Relaxed structures from a DFT study of a neutral Zn atom on In's site in clean InP(001)-2×4 with mixed dimers

They can include metastable forms and reference structures, such as a clean host or a free molecule. Learned potentials proposed many of the starting structures, and made any amorphous part.

A slab (H24In81P82Zn, net moment 1 μB), relaxed in r2SCAN+rVV10 with the first 56 atoms held:
188
Lattice="16.6476 0 0 0 16.6476 0 0 0 27.5" pbc="T T F"
H 0.994 0 6
H 3.168 0 6
H 7.33 0 6
H 9.317 0 6
H 11.492 0 6
H 15.654 0 6
H 3.168 4.162 6
H 5.155 4.162 6
H 7.33 4.162 6
H 11.492 4.162 6
H 13.479 4.162 6
H 15.654 4.162 6
H 0.994 8.324 6
H 3.168 8.324 6
H 7.33 8.324 6
H 9.317 8.324 6
H 11.492 8.324 6
H 15.654 8.324 6
H 3.168 12.486 6
H 5.155 12.486 6
H 7.33 12.486 6
H 11.492 12.486 6
H 13.479 12.486 6
H 15.654 12.486 6
P 2.081 0 6.929
P 6.243 0 6.929
P 10.405 0 6.929
P 14.567 0 6.929
P 2.081 4.162 6.929
P 6.243 4.162 6.929
P 10.405 4.162 6.929
P 14.567 4.162 6.929
P 2.081 8.324 6.929
P 6.243 8.324 6.929
P 10.405 8.324 6.929
P 14.567 8.324 6.929
P 2.081 12.486 6.929
P 6.243 12.486 6.929
P 10.405 12.486 6.929
P 14.567 12.486 6.929
In 2.081 2.081 8.4
In 6.243 2.081 8.4
In 10.405 2.081 8.4
In 14.567 2.081 8.4
In 2.081 6.243 8.4
In 6.243 6.243 8.4
In 10.405 6.243 8.4
In 14.567 6.243 8.4
In 2.081 10.405 8.4
In 6.243 10.405 8.4
In 10.405 10.405 8.4
In 14.567 10.405 8.4
In 2.081 14.567 8.4
In 6.243 14.567 8.4
In 10.405 14.567 8.4
In 14.567 14.567 8.4
P 4.173 2.047 9.875
P 12.515 2.048 9.876
P 0.021 2.108 9.87
P 8.344 2.112 9.868
P 0.02 6.217 9.867
P 8.344 6.213 9.867
P 4.176 6.278 9.877
P 12.513 6.278 9.877
P 0.021 10.429 9.871
P 4.175 10.364 9.877
P 8.344 10.433 9.869
P 12.514 10.366 9.878
P 0.02 14.536 9.868
P 8.344 14.538 9.867
P 4.176 14.605 9.877
P 12.513 14.605 9.878
In 8.369 0 11.311
In 4.19 4.162 11.315
In 12.55 4.162 11.315
In 0.045 8.321 11.319
In 8.368 8.322 11.313
In 4.18 12.485 11.306
In 12.558 12.485 11.308
In 0.045 16.644 11.313
In 4.235 0.005 11.397
In 12.6 0.006 11.396
In 0.095 4.165 11.36
In 8.418 4.164 11.372
In 4.238 8.32 11.4
In 12.597 8.32 11.399
In 0.094 12.483 11.363
In 8.419 12.487 11.365
P 6.322 0.015 12.83
P 10.464 0.016 12.785
P 2.139 4.169 12.846
P 6.284 4.158 12.767
P 10.503 4.159 12.812
P 14.649 4.17 12.803
P 2.111 8.315 12.833
P 6.324 8.317 12.838
P 10.461 8.318 12.793
P 6.28 12.486 12.758
P 10.506 12.487 12.805
P 14.648 12.487 12.807
P 2.108 16.639 12.827
P 14.675 8.317 12.876
P 2.139 12.486 12.851
P 14.678 16.64 12.87
In 6.29 14.552 14.243
In 10.489 14.58 14.244
In 2.096 2.081 14.299
In 6.36 2.111 14.287
In 10.419 2.085 14.288
In 14.682 2.108 14.299
In 2.1 6.24 14.332
In 6.337 6.209 14.277
In 10.442 6.237 14.276
In 14.679 6.215 14.331
In 2.098 10.399 14.309
In 6.318 10.43 14.253
In 10.461 10.403 14.254
In 14.682 10.426 14.309
In 14.687 14.54 14.327
In 2.092 14.564 14.327
P 4.216 2.098 15.69
P 12.563 2.097 15.69
P 8.391 6.1 15.744
P 4.221 6.213 15.732
P 12.559 6.215 15.731
P 4.218 10.423 15.717
P 12.562 10.423 15.716
P 8.389 10.453 15.726
P 4.208 14.547 15.729
P 12.572 14.549 15.729
P 8.389 14.565 15.666
P 8.39 2.214 15.791
P 0.065 2.09 15.863
P 0.066 6.23 15.907
P 0.066 10.413 15.877
P 0.066 14.552 15.909
In 8.387 8.263 17.028
In 4.195 0.021 17.13
In 8.387 0.031 17.081
In 12.598 0.022 17.132
Zn 8.393 4.181 17.137
In 4.192 8.323 17.132
In 12.602 8.324 17.132
In 4.275 4.13 17.213
In 12.493 4.131 17.21
In 4.237 12.477 17.217
In 8.393 12.549 17.206
In 12.532 12.478 17.215
In 0.064 0.018 17.381
In 0.07 4.139 17.409
In 0.063 8.334 17.384
In 0.071 12.466 17.421
P 6.479 4.159 18.547
P 6.336 8.312 18.53
P 10.449 8.313 18.519
P 6.303 16.584 18.537
P 10.48 16.585 18.528
P 10.298 4.159 18.554
P 6.34 12.569 18.703
P 10.438 12.568 18.71
P 2.208 0.07 18.836
P 14.576 0.069 18.846
P 2.223 4.078 18.87
P 14.554 4.078 18.859
P 2.212 8.388 18.854
P 14.572 8.386 18.863
P 2.217 12.433 18.891
P 14.562 12.432 18.88
In 3.211 6.233 19.788
In 13.567 6.23 19.789
In 3.238 14.598 19.821
In 13.543 14.592 19.821
In 6.518 2.044 19.976
In 10.27 2.04 19.977
In 3.494 2.055 20.02
In 13.289 2.058 20.015
In 6.059 6.189 20.026
In 10.718 6.194 20.024
In 3.467 10.401 20.008
In 6.469 10.396 20.029
In 10.315 10.39 20.029
In 13.315 10.403 20.007
In 6.048 14.633 20.301
In 10.733 14.639 20.298
In 8.39 7.554 21.155
In 8.391 15.802 21.342
P 8.392 1.688 21.677
P 8.391 10.041 21.688

A slab (H24In81P82Zn, net moment 1 μB), relaxed in r2SCAN+rVV10 with the first 56 atoms held:
188
Lattice="16.6476 0 0 0 16.6476 0 0 0 27.5" pbc="T T F"
H 0.994 0 6
H 3.168 0 6
H 7.33 0 6
H 9.317 0 6
H 11.492 0 6
H 15.654 0 6
H 3.168 4.162 6
H 5.155 4.162 6
H 7.33 4.162 6
H 11.492 4.162 6
H 13.479 4.162 6
H 15.654 4.162 6
H 0.994 8.324 6
H 3.168 8.324 6
H 7.33 8.324 6
H 9.317 8.324 6
H 11.492 8.324 6
H 15.654 8.324 6
H 3.168 12.486 6
H 5.155 12.486 6
H 7.33 12.486 6
H 11.492 12.486 6
H 13.479 12.486 6
H 15.654 12.486 6
P 2.081 0 6.929
P 6.243 0 6.929
P 10.405 0 6.929
P 14.567 0 6.929
P 2.081 4.162 6.929
P 6.243 4.162 6.929
P 10.405 4.162 6.929
P 14.567 4.162 6.929
P 2.081 8.324 6.929
P 6.243 8.324 6.929
P 10.405 8.324 6.929
P 14.567 8.324 6.929
P 2.081 12.486 6.929
P 6.243 12.486 6.929
P 10.405 12.486 6.929
P 14.567 12.486 6.929
In 2.081 2.081 8.4
In 6.243 2.081 8.4
In 10.405 2.081 8.4
In 14.567 2.081 8.4
In 2.081 6.243 8.4
In 6.243 6.243 8.4
In 10.405 6.243 8.4
In 14.567 6.243 8.4
In 2.081 10.405 8.4
In 6.243 10.405 8.4
In 10.405 10.405 8.4
In 14.567 10.405 8.4
In 2.081 14.567 8.4
In 6.243 14.567 8.4
In 10.405 14.567 8.4
In 14.567 14.567 8.4
P 4.173 2.048 9.876
P 12.515 2.047 9.874
P 0.022 2.113 9.874
P 8.343 2.117 9.871
P 0.021 6.22 9.869
P 8.344 6.217 9.868
P 4.176 6.281 9.876
P 12.513 6.281 9.875
P 0.021 10.426 9.872
P 4.173 10.367 9.875
P 8.344 10.433 9.869
P 12.515 10.37 9.874
P 0.022 14.529 9.871
P 8.343 14.53 9.869
P 4.174 14.598 9.876
P 12.514 14.602 9.874
In 4.179 4.165 11.314
In 12.559 4.164 11.307
In 0.058 8.321 11.328
In 8.356 8.324 11.316
In 4.178 12.481 11.316
In 12.56 12.486 11.307
In 0.047 16.643 11.308
In 8.365 16.645 11.301
In 4.225 -0.001 11.387
In 12.61 0.001 11.386
In 0.106 4.172 11.367
In 8.406 4.172 11.374
In 4.228 8.325 11.401
In 12.608 8.327 11.391
In 0.108 12.474 11.372
In 8.405 12.48 11.376
P 6.315 -0.001 12.816
P 10.469 0.002 12.767
P 6.273 4.179 12.774
P 10.504 4.163 12.8
P 14.65 4.172 12.801
P 2.114 8.315 12.847
P 6.313 8.332 12.836
P 10.468 8.335 12.774
P 6.271 12.465 12.775
P 10.505 12.486 12.799
P 14.65 12.489 12.803
P 2.106 16.636 12.827
P 2.144 4.187 12.865
P 14.677 8.318 12.874
P 2.147 12.462 12.871
P 14.68 16.639 12.867
In 6.305 2.104 14.243
In 10.467 2.074 14.244
In 10.486 6.254 14.237
In 6.278 14.54 14.241
In 10.493 14.574 14.241
In 2.093 2.083 14.291
In 14.691 2.107 14.291
In 6.227 6.239 14.284
In 14.695 6.218 14.329
In 6.255 10.417 14.305
In 10.458 10.408 14.257
In 14.692 10.43 14.306
In 14.692 14.538 14.324
In 2.095 14.556 14.322
In 2.147 6.256 14.378
In 2.156 10.38 14.363
P 8.381 6.236 15.644
P 4.208 2.098 15.697
P 8.389 2.102 15.701
P 12.572 2.095 15.691
P 12.567 6.222 15.729
P 12.565 10.428 15.706
P 8.382 10.463 15.712
P 4.205 14.529 15.731
P 12.574 14.546 15.725
P 8.388 14.553 15.652
P 4.215 6.346 15.84
P 4.224 10.281 15.829
P 0.065 2.093 15.865
P 0.068 6.233 15.909
P 0.068 10.415 15.869
P 0.067 14.551 15.906
In 4.193 0.006 17.123
In 12.603 0.013 17.129
In 8.39 4.201 17.146
In 8.343 8.323 17.08
In 12.597 8.337 17.128
In 8.386 16.626 17.106
In 12.539 4.136 17.196
In 4.221 4.177 17.161
Zn 4.167 8.319 17.172
In 4.233 12.422 17.186
In 8.386 12.544 17.202
In 12.532 12.475 17.214
In 0.067 0.017 17.373
In 0.07 4.146 17.41
In 0.086 8.344 17.383
In 0.077 12.461 17.418
P 6.229 8.326 18.456
P 10.446 8.306 18.516
P 6.298 16.582 18.539
P 10.487 16.581 18.531
P 6.352 4.159 18.647
P 10.419 4.165 18.668
P 2.266 8.404 18.74
P 6.331 12.563 18.684
P 10.436 12.567 18.702
P 2.209 0.058 18.833
P 14.578 0.06 18.846
P 14.571 8.396 18.85
P 2.217 4.085 18.87
P 14.555 4.083 18.877
P 2.217 12.418 18.879
P 14.562 12.43 18.876
In 3.17 6.288 19.727
In 13.572 6.253 19.79
In 3.233 14.569 19.805
In 13.54 14.582 19.826
In 6.47 2.003 20.032
In 10.289 1.993 20.032
In 13.3 2.045 20.014
In 3.473 2.056 19.991
In 5.99 6.289 20.034
In 3.463 10.354 19.958
In 6.439 10.375 19.993
In 10.304 10.389 20.024
In 13.306 10.405 20.003
In 10.731 6.263 20.129
In 6.037 14.608 20.285
In 10.728 14.625 20.301
In 8.365 7.58 21.144
In 8.372 15.771 21.344
P 8.382 1.662 21.7
P 8.362 10.064 21.665

A slab (H24In81P82Zn, net moment 1 μB), relaxed in r2SCAN+rVV10 with the first 56 atoms held:
188
Lattice="16.6476 0 0 0 16.6476 0 0 0 27.5" pbc="T T F"
H 0.994 0 6
H 3.168 0 6
H 7.33 0 6
H 9.317 0 6
H 11.492 0 6
H 15.654 0 6
H 3.168 4.162 6
H 5.155 4.162 6
H 7.33 4.162 6
H 11.492 4.162 6
H 13.479 4.162 6
H 15.654 4.162 6
H 0.994 8.324 6
H 3.168 8.324 6
H 7.33 8.324 6
H 9.317 8.324 6
H 11.492 8.324 6
H 15.654 8.324 6
H 3.168 12.486 6
H 5.155 12.486 6
H 7.33 12.486 6
H 11.492 12.486 6
H 13.479 12.486 6
H 15.654 12.486 6
P 2.081 0 6.929
P 6.243 0 6.929
P 10.405 0 6.929
P 14.567 0 6.929
P 2.081 4.162 6.929
P 6.243 4.162 6.929
P 10.405 4.162 6.929
P 14.567 4.162 6.929
P 2.081 8.324 6.929
P 6.243 8.324 6.929
P 10.405 8.324 6.929
P 14.567 8.324 6.929
P 2.081 12.486 6.929
P 6.243 12.486 6.929
P 10.405 12.486 6.929
P 14.567 12.486 6.929
In 2.081 2.081 8.4
In 6.243 2.081 8.4
In 10.405 2.081 8.4
In 14.567 2.081 8.4
In 2.081 6.243 8.4
In 6.243 6.243 8.4
In 10.405 6.243 8.4
In 14.567 6.243 8.4
In 2.081 10.405 8.4
In 6.243 10.405 8.4
In 10.405 10.405 8.4
In 14.567 10.405 8.4
In 2.081 14.567 8.4
In 6.243 14.567 8.4
In 10.405 14.567 8.4
In 14.567 14.567 8.4
P 4.173 2.046 9.875
P 12.515 2.046 9.874
P 0.021 2.109 9.872
P 8.344 2.114 9.869
P 0.021 6.215 9.869
P 8.344 6.212 9.868
P 4.175 6.279 9.876
P 12.513 6.279 9.876
P 0.022 10.424 9.874
P 4.173 10.366 9.875
P 8.343 10.43 9.871
P 12.515 10.37 9.875
P 0.022 14.541 9.871
P 8.343 14.542 9.869
P 4.175 14.605 9.876
P 12.514 14.602 9.874
In 0.057 0.003 11.323
In 8.356 0.005 11.315
In 4.179 4.162 11.316
In 12.559 4.162 11.308
In 0.057 8.314 11.328
In 8.357 8.317 11.316
In 4.178 12.485 11.305
In 12.562 12.486 11.307
In 4.226 0.002 11.396
In 12.61 0 11.387
In 0.105 4.165 11.367
In 8.405 4.164 11.374
In 4.228 8.323 11.398
In 12.608 8.325 11.39
In 0.099 12.483 11.359
In 8.416 12.488 11.363
P 2.113 0.008 12.846
P 6.308 0.021 12.835
P 10.469 0.002 12.768
P 6.276 4.158 12.769
P 10.504 4.158 12.799
P 14.65 4.169 12.801
P 6.31 8.314 12.84
P 10.468 8.331 12.775
P 6.279 12.488 12.756
P 10.507 12.488 12.798
P 14.651 12.488 12.804
P 2.141 4.168 12.858
P 2.117 8.297 12.851
P 14.678 8.316 12.875
P 2.14 12.486 12.853
P 14.679 16.638 12.869
In 10.458 2.073 14.249
In 10.487 6.248 14.236
In 6.307 10.43 14.249
In 6.278 14.553 14.241
In 10.493 14.576 14.242
In 2.147 2.094 14.345
In 6.25 2.115 14.298
In 14.696 2.106 14.296
In 6.227 6.207 14.282
In 14.696 6.214 14.329
In 2.104 10.394 14.307
In 10.467 10.407 14.251
In 14.689 10.428 14.304
In 14.692 14.539 14.326
In 2.096 14.568 14.326
In 2.146 6.224 14.374
P 8.381 6.22 15.642
P 8.381 2.102 15.699
P 12.57 2.093 15.688
P 12.568 6.219 15.729
P 4.22 10.413 15.723
P 12.567 10.427 15.711
P 8.39 10.467 15.712
P 12.574 14.546 15.727
P 4.207 14.561 15.735
P 8.389 14.555 15.654
P 4.208 2.226 15.804
P 4.213 6.091 15.837
P 0.068 2.092 15.862
P 0.07 6.222 15.909
P 0.069 10.413 15.874
P 0.067 14.552 15.908
In 12.603 0.016 17.131
In 4.195 0.066 17.103
In 4.195 8.278 17.097
In 8.389 8.313 17.052
In 12.608 8.333 17.129
In 8.38 16.632 17.109
Zn 4.2 4.136 17.229
In 12.529 4.132 17.196
In 8.34 4.189 17.164
In 4.238 12.48 17.211
In 8.392 12.55 17.203
In 12.533 12.477 17.217
In 0.072 0.023 17.376
In 0.095 4.133 17.42
In 0.072 8.33 17.375
In 0.071 12.465 17.419
P 6.334 8.303 18.529
P 10.461 8.304 18.521
P 6.294 16.581 18.538
P 10.485 16.582 18.529
P 6.247 4.137 18.568
P 10.4 4.162 18.658
P 6.341 12.563 18.697
P 10.436 12.565 18.71
P 2.212 0.075 18.827
P 14.578 0.059 18.845
P 2.277 4.07 18.779
P 2.219 8.382 18.834
P 14.557 4.076 18.866
P 14.576 8.395 18.858
P 2.217 12.432 18.886
P 14.56 12.431 18.882
In 3.188 6.2 19.734
In 13.584 6.24 19.784
In 3.231 14.605 19.805
In 13.535 14.587 19.829
In 6.468 2.029 20.005
In 10.29 1.996 20.032
In 13.299 2.045 20.01
In 3.482 2.095 19.964
In 6.018 6.197 20.045
In 3.461 10.388 19.982
In 6.446 10.391 20.027
In 10.301 10.385 20.026
In 13.308 10.406 20.012
In 10.743 6.249 20.115
In 6.033 14.624 20.29
In 10.72 14.633 20.306
In 8.368 7.549 21.165
In 8.365 15.794 21.343
P 8.374 1.682 21.688
P 8.373 10.038 21.682

A slab (H24In81P82Zn, net moment 1 μB), relaxed in r2SCAN+rVV10 with the first 56 atoms held:
188
Lattice="16.6476 0 0 0 16.6476 0 0 0 27.5" pbc="T T F"
H 0.994 0 6
H 3.168 0 6
H 7.33 0 6
H 9.317 0 6
H 11.492 0 6
H 15.654 0 6
H 3.168 4.162 6
H 5.155 4.162 6
H 7.33 4.162 6
H 11.492 4.162 6
H 13.479 4.162 6
H 15.654 4.162 6
H 0.994 8.324 6
H 3.168 8.324 6
H 7.33 8.324 6
H 9.317 8.324 6
H 11.492 8.324 6
H 15.654 8.324 6
H 3.168 12.486 6
H 5.155 12.486 6
H 7.33 12.486 6
H 11.492 12.486 6
H 13.479 12.486 6
H 15.654 12.486 6
P 2.081 0 6.929
P 6.243 0 6.929
P 10.405 0 6.929
P 14.567 0 6.929
P 2.081 4.162 6.929
P 6.243 4.162 6.929
P 10.405 4.162 6.929
P 14.567 4.162 6.929
P 2.081 8.324 6.929
P 6.243 8.324 6.929
P 10.405 8.324 6.929
P 14.567 8.324 6.929
P 2.081 12.486 6.929
P 6.243 12.486 6.929
P 10.405 12.486 6.929
P 14.567 12.486 6.929
In 2.081 2.081 8.4
In 6.243 2.081 8.4
In 10.405 2.081 8.4
In 14.567 2.081 8.4
In 2.081 6.243 8.4
In 6.243 6.243 8.4
In 10.405 6.243 8.4
In 14.567 6.243 8.4
In 2.081 10.405 8.4
In 6.243 10.405 8.4
In 10.405 10.405 8.4
In 14.567 10.405 8.4
In 2.081 14.567 8.4
In 6.243 14.567 8.4
In 10.405 14.567 8.4
In 14.567 14.567 8.4
P 4.172 2.048 9.877
P 12.516 2.049 9.878
P 0.021 2.109 9.872
P 8.344 2.11 9.868
P 0.02 6.218 9.868
P 8.344 6.214 9.866
P 4.175 6.282 9.877
P 12.513 6.281 9.878
P 0.021 10.427 9.871
P 4.173 10.367 9.875
P 8.344 10.435 9.868
P 12.515 10.369 9.877
P 0.02 14.534 9.869
P 8.344 14.537 9.865
P 4.174 14.598 9.877
P 12.515 14.598 9.878
In 4.169 4.166 11.313
In 12.57 4.167 11.315
In 0.046 8.321 11.327
In 8.368 8.324 11.308
In 4.168 12.48 11.316
In 12.571 12.481 11.317
In 0.045 16.643 11.312
In 8.369 16.645 11.307
In 4.223 -0.001 11.39
In 12.613 0 11.389
In 0.095 4.166 11.363
In 8.419 4.164 11.364
In 4.217 8.326 11.399
In 12.618 8.327 11.397
In 0.095 12.481 11.367
In 8.419 12.488 11.366
P 6.315 0.001 12.818
P 10.471 0.002 12.773
P 6.279 4.158 12.753
P 10.507 4.158 12.8
P 14.657 4.184 12.818
P 2.106 8.315 12.846
P 6.315 8.333 12.821
P 10.47 8.334 12.775
P 6.278 12.487 12.754
P 10.508 12.488 12.8
P 14.656 12.473 12.821
P 2.104 16.636 12.832
P 2.131 4.183 12.861
P 14.68 8.317 12.887
P 2.131 12.471 12.864
P 14.681 16.638 12.875
In 6.276 6.223 14.235
In 10.503 6.251 14.235
In 6.282 14.545 14.247
In 10.497 14.573 14.247
In 2.082 2.084 14.296
In 6.308 2.101 14.25
In 10.471 2.074 14.252
In 14.696 2.11 14.296
In 2.047 10.39 14.349
In 6.305 10.435 14.256
In 10.474 10.408 14.257
In 14.734 10.417 14.346
In 14.698 14.533 14.329
In 2.081 14.556 14.329
In 14.738 6.227 14.367
In 2.043 6.251 14.369
P 8.39 6.226 15.64
P 4.204 2.094 15.696
P 8.389 2.104 15.709
P 12.575 2.094 15.697
P 4.204 6.217 15.728
P 12.577 6.219 15.725
P 4.209 10.424 15.707
P 12.573 10.425 15.705
P 8.39 10.47 15.711
P 4.202 14.541 15.73
P 12.578 14.542 15.729
P 8.39 14.55 15.659
P 0.065 2.105 15.878
P 0.066 14.534 15.922
P 0.065 6.347 15.994
P 0.066 10.297 15.956
In 4.189 0.009 17.131
In 12.603 0.009 17.132
In 4.156 8.331 17.131
In 8.389 8.322 17.057
In 12.643 8.333 17.128
In 8.387 16.625 17.112
In 4.225 4.137 17.201
In 12.543 4.141 17.199
In 8.394 4.201 17.16
In 4.232 12.467 17.221
In 8.394 12.545 17.216
In 12.537 12.467 17.219
Zn 0.064 8.34 17.348
In 0.064 0.016 17.375
In 0.069 4.198 17.385
In 0.071 12.404 17.4
P 6.322 8.305 18.52
P 10.468 8.306 18.505
P 6.296 16.581 18.544
P 10.487 16.582 18.534
P 6.355 4.169 18.668
P 10.424 4.169 18.675
P 6.337 12.561 18.7
P 10.442 12.558 18.708
P 2.207 0.058 18.84
P 14.577 0.056 18.849
P 2.102 8.405 18.756
P 14.683 8.401 18.766
P 2.212 4.087 18.882
P 14.564 4.091 18.873
P 2.213 12.415 18.889
P 14.566 12.414 18.879
In 3.128 6.309 19.734
In 13.641 6.308 19.741
In 3.231 14.571 19.821
In 13.549 14.566 19.822
In 3.474 2.05 20.013
In 6.487 2 20.036
In 10.31 1.995 20.039
In 13.311 2.054 20.003
In 3.429 10.325 19.96
In 13.356 10.325 19.955
In 6.428 10.386 20.038
In 10.361 10.377 20.039
In 5.971 6.266 20.117
In 10.795 6.274 20.113
In 6.041 14.616 20.3
In 10.739 14.619 20.295
In 8.384 7.566 21.154
In 8.391 15.769 21.346
P 8.395 1.66 21.702
P 8.391 10.05 21.665

A slab (H24In81P82Zn, net moment 1 μB), relaxed in r2SCAN+rVV10 with the first 56 atoms held:
188
Lattice="16.6476 0 0 0 16.6476 0 0 0 27.5" pbc="T T F"
H 0.994 0 6
H 3.168 0 6
H 7.33 0 6
H 9.317 0 6
H 11.492 0 6
H 15.654 0 6
H 3.168 4.162 6
H 5.155 4.162 6
H 7.33 4.162 6
H 11.492 4.162 6
H 13.479 4.162 6
H 15.654 4.162 6
H 0.994 8.324 6
H 3.168 8.324 6
H 7.33 8.324 6
H 9.317 8.324 6
H 11.492 8.324 6
H 15.654 8.324 6
H 3.168 12.486 6
H 5.155 12.486 6
H 7.33 12.486 6
H 11.492 12.486 6
H 13.479 12.486 6
H 15.654 12.486 6
P 2.081 0 6.929
P 6.243 0 6.929
P 10.405 0 6.929
P 14.567 0 6.929
P 2.081 4.162 6.929
P 6.243 4.162 6.929
P 10.405 4.162 6.929
P 14.567 4.162 6.929
P 2.081 8.324 6.929
P 6.243 8.324 6.929
P 10.405 8.324 6.929
P 14.567 8.324 6.929
P 2.081 12.486 6.929
P 6.243 12.486 6.929
P 10.405 12.486 6.929
P 14.567 12.486 6.929
In 2.081 2.081 8.4
In 6.243 2.081 8.4
In 10.405 2.081 8.4
In 14.567 2.081 8.4
In 2.081 6.243 8.4
In 6.243 6.243 8.4
In 10.405 6.243 8.4
In 14.567 6.243 8.4
In 2.081 10.405 8.4
In 6.243 10.405 8.4
In 10.405 10.405 8.4
In 14.567 10.405 8.4
In 2.081 14.567 8.4
In 6.243 14.567 8.4
In 10.405 14.567 8.4
In 14.567 14.567 8.4
P 12.516 2.048 9.875
P 0.02 2.109 9.871
P 4.174 2.059 9.879
P 8.343 2.127 9.874
P 0.019 6.217 9.867
P 8.345 6.216 9.866
P 4.174 6.282 9.875
P 12.514 6.28 9.875
P 0.02 10.427 9.872
P 4.175 10.353 9.879
P 8.343 10.42 9.873
P 12.516 10.369 9.875
P 0.02 14.535 9.87
P 8.344 14.536 9.867
P 4.174 14.602 9.876
P 12.515 14.602 9.876
In 8.36 0.007 11.295
In 4.232 4.175 11.333
In 12.547 4.165 11.308
In 0.058 8.318 11.319
In 8.317 8.311 11.337
In 4.185 12.476 11.296
In 12.558 12.483 11.305
In 0.049 16.646 11.308
In 4.234 0.008 11.378
In 12.607 0.002 11.384
In 0.106 4.168 11.359
In 8.366 4.179 11.392
In 4.28 8.312 11.415
In 12.598 8.323 11.391
In 0.099 12.479 11.36
In 8.412 12.479 11.356
P 6.315 0.017 12.82
P 10.467 0.004 12.766
P 2.148 4.175 12.841
P 10.493 4.167 12.794
P 14.649 4.171 12.797
P 6.278 4.285 12.834
P 2.123 8.309 12.828
P 10.459 8.326 12.771
P 6.279 12.471 12.758
P 10.504 12.484 12.799
P 14.649 12.487 12.806
P 2.11 16.64 12.825
P 6.316 8.21 12.899
P 14.677 8.317 12.87
P 2.143 12.482 12.851
P 14.68 16.639 12.869
In 10.458 2.083 14.234
In 6.31 2.161 14.203
Zn 6.284 6.225 14.211
In 10.437 6.25 14.248
In 6.313 10.373 14.208
In 10.458 10.398 14.243
In 6.284 14.547 14.224
In 10.492 14.575 14.231
In 2.101 2.089 14.286
In 14.69 2.109 14.288
In 2.157 6.24 14.339
In 14.689 6.216 14.32
In 2.111 10.388 14.3
In 14.685 10.424 14.302
In 14.69 14.539 14.32
In 2.094 14.563 14.315
P 8.263 6.227 15.54
P 4.339 6.218 15.635
P 8.387 14.554 15.648
P 4.218 2.098 15.688
P 8.38 2.106 15.693
P 12.568 2.094 15.687
P 12.555 6.219 15.717
P 4.231 10.415 15.713
P 12.561 10.424 15.709
P 8.38 10.458 15.706
P 4.208 14.544 15.723
P 12.573 14.547 15.724
P 0.069 2.093 15.862
P 0.084 6.228 15.893
P 0.071 10.414 15.87
P 0.068 14.552 15.906
In 8.376 8.27 16.998
In 4.195 0.018 17.115
In 12.601 0.016 17.124
In 4.237 4.181 17.14
In 8.383 4.244 17.084
In 4.204 8.279 17.078
In 12.605 8.327 17.121
In 8.383 16.634 17.091
In 12.539 4.138 17.184
In 4.238 12.469 17.201
In 8.39 12.54 17.184
In 12.534 12.476 17.207
In 0.065 0.02 17.37
In 0.071 4.147 17.398
In 0.067 8.331 17.362
In 0.072 12.464 17.412
P 6.338 8.309 18.521
P 10.441 8.305 18.496
P 6.3 16.578 18.537
P 10.481 16.581 18.525
P 6.365 4.157 18.635
P 10.401 4.165 18.638
P 6.343 12.569 18.691
P 10.433 12.569 18.697
P 2.208 0.064 18.832
P 14.577 0.063 18.845
P 2.222 8.392 18.819
P 2.228 4.082 18.855
P 14.561 4.076 18.87
P 14.578 8.398 18.852
P 2.217 12.429 18.884
P 14.563 12.429 18.878
In 3.184 6.247 19.772
In 13.592 6.245 19.776
In 3.236 14.588 19.814
In 13.542 14.584 19.818
In 6.482 2.003 20.02
In 10.281 2.001 20.013
In 13.294 2.046 20.01
In 3.484 2.054 19.988
In 3.472 10.394 19.983
In 6.462 10.396 20.014
In 10.305 10.387 20.003
In 13.308 10.406 20.003
In 6.021 6.244 20.075
In 10.752 6.256 20.079
In 6.044 14.619 20.294
In 10.731 14.627 20.293
In 8.39 7.572 21.157
In 8.385 15.782 21.344
P 8.386 1.673 21.696
P 8.388 10.056 21.675
